Relaxed point defects in CeSc3In4B8O24 (R-3)

Each is one defect in a periodic cell, named by the atoms that it adds and removes. Nearby atoms may have rearranged, and its site needn't be the most stable one. Unless it was free, the lattice is the bulk crystal's, which may come from another functional.

One O vacancy (B16Ce2In8O47Sc6, net moment 2 μB), relaxed in HSE06:
79
Lattice="4.8335 8.3718 0 4.8335 -8.3718 0 0 11.1624 -10.5575" pbc="T T T"
Sc 7.238 6.941 -10.538
Ce 9.627 11.045 -10.487
O 1.77 8.623 -9.453
O 6.157 5.579 -9.278
O 6.648 10.854 -9.315
O 4.167 12.682 -9.293
B 4.809 13.901 -9.324
O 6.192 13.948 -9.309
O 4.093 15.066 -9.327
B 4.788 5.615 -9.17
O 4.071 6.787 -9.215
O 6.552 8.459 -9.199
B 2.498 9.76 -9.23
O 3.874 9.775 -9.248
B 7.269 9.628 -9.109
O 4.109 4.431 -9.049
O 1.808 10.931 -9.048
O 8.621 9.59 -8.916
In 7.186 12.517 -7.954
In 7.233 4.19 -7.902
In 4.819 8.348 -7.921
In 0.144 8.187 -7.784
B 2.196 7.192 -6.82
O 5.466 12.257 -6.783
O 7.875 5.804 -6.735
O 2.989 8.278 -6.695
O 5.772 6.921 -6.578
B 7.155 6.968 -6.601
O 5.517 9.903 -6.587
B 4.796 11.072 -6.649
O 5.502 1.681 -6.459
O 3.394 2.82 -6.521
B 4.778 2.839 -6.517
O 5.427 4.064 -6.545
O 2.575 5.928 -6.537
O 7.856 8.131 -6.45
O 3.43 11.117 -6.543
Sc 7.202 1.429 -5.276
Ce 0.136 5.651 -5.336
Sc 7.231 9.753 -5.275
Sc 4.845 5.586 -5.205
O 6.153 -0.049 -4.089
O 1.753 2.985 -3.998
O 6.538 5.348 -4.03
O 4.125 7.174 -4.027
B 4.805 8.381 -4
O 6.181 8.395 -3.994
O 4.095 9.562 -4.005
B 4.786 0.031 -3.919
O 4.09 1.21 -3.938
O 6.564 2.951 -3.941
B 2.471 4.146 -3.869
O 3.842 4.195 -3.942
B 7.23 4.154 -3.938
O 8.599 4.179 -3.881
O 4.111 -1.154 -3.804
O 1.779 5.319 -3.73
In 7.247 -1.404 -2.622
In 4.825 2.764 -2.626
In 9.653 2.781 -2.64
In 7.241 6.982 -2.633
O 7.889 0.227 -1.501
O 5.495 6.689 -1.541
O 1.062 1.397 -1.442
B 7.192 1.399 -1.389
B 4.835 5.502 -1.382
O 5.524 -4.004 -1.268
O 3.447 -2.836 -1.311
B 4.825 -2.818 -1.295
O 5.499 -1.611 -1.285
O 5.821 1.348 -1.333
B 2.428 1.411 -1.349
O 3.094 2.615 -1.321
O 7.894 2.575 -1.288
O 5.546 4.331 -1.332
O 3.1 0.208 -1.243
O 3.469 5.56 -1.225
Sc 4.851 -0.041 -0.004
Sc 7.238 4.183 -0.026
